Relaxed point defects in FeIr5 (Cmmm)

Each is one defect in a periodic cell, named by the atoms that it adds and removes. Nearby atoms may have rearranged, and its site needn't be the most stable one. Unless it was free, the lattice is the bulk crystal's, which may come from another functional.

One Ir vacancy (Fe12Ir59, net moment 0.3 μB), relaxed in r2SCAN:
71
Lattice="-1.9143 -5.7449 7.6183 7.6409 0.0055 7.6183 -5.7266 5.7394 7.6183" pbc="T T T"
Fe 0.006 0.044 3.767
Ir -1.889 1.908 3.794
Ir 0.001 -1.894 5.717
Ir -1.906 -0.018 5.724
Ir 1.908 -0.002 5.715
Ir 0.006 1.895 5.688
Ir 1.907 -1.923 7.614
Fe -3.819 0 7.615
Fe -0.002 0.001 7.616
Fe 3.815 -0.002 7.615
Ir -1.908 1.926 7.614
Ir 1.911 1.929 7.616
Ir -3.827 3.82 7.613
Fe -1.913 -5.697 7.662
Ir -0.013 -3.821 7.651
Ir -1.915 -1.971 7.656
Ir 0.005 -5.717 9.524
Ir 1.911 -3.826 9.524
Ir -3.787 -1.937 9.524
Ir -0.043 -1.92 9.526
Ir 3.833 -1.887 9.521
Ir -1.918 -0.018 9.525
Ir 1.893 -0.014 9.524
Ir 5.725 0.023 9.519
Ir -3.82 1.889 9.522
Ir -0.011 1.901 9.521
Ir 3.826 1.887 9.523
Ir -5.728 3.876 9.521
Ir -1.921 3.864 9.523
Ir 0.005 -3.822 11.409
Ir 3.83 -3.812 11.432
Ir -1.913 -1.972 11.39
Ir 1.907 -1.916 11.432
Ir 5.734 -1.927 11.433
Fe -3.825 -0.004 11.428
Fe -0.003 0.003 11.427
Fe 3.819 0 11.429
Ir -5.726 1.928 11.429
Ir -1.924 1.925 11.438
Ir 1.911 1.931 11.425
Ir -3.826 3.818 11.429
Ir -0.005 3.814 11.427
Ir 1.911 -3.858 13.334
Ir -3.828 -1.898 13.326
Ir -0.002 -1.892 13.324
Ir 3.815 -1.89 13.34
Ir -5.732 -0.008 13.331
Ir -1.912 -0.014 13.319
Ir 1.912 0 13.331
Ir -3.832 1.881 13.348
Ir 0.005 1.884 13.328
Ir 3.835 1.887 13.315
Ir 1.909 3.848 13.333
Ir -1.909 3.85 13.328
Ir 0.008 5.738 13.334
Ir 5.732 -3.843 13.362
Ir 3.821 -3.819 15.25
Ir -1.916 -1.931 15.232
Ir 1.91 -1.922 15.238
Fe -3.817 -0.003 15.237
Fe 0.004 -0.003 15.235
Ir -1.898 1.914 15.226
Ir 1.928 1.934 15.228
Ir 0.007 3.812 15.231
Ir -0.007 -1.893 17.138
Ir -1.909 0.001 17.142
Ir 1.933 -0.016 17.139
Ir 0.02 1.883 17.143
Ir 1.909 -1.928 19.044
Fe -3.814 -0.001 19.047
Fe 0.004 -0.002 19.048
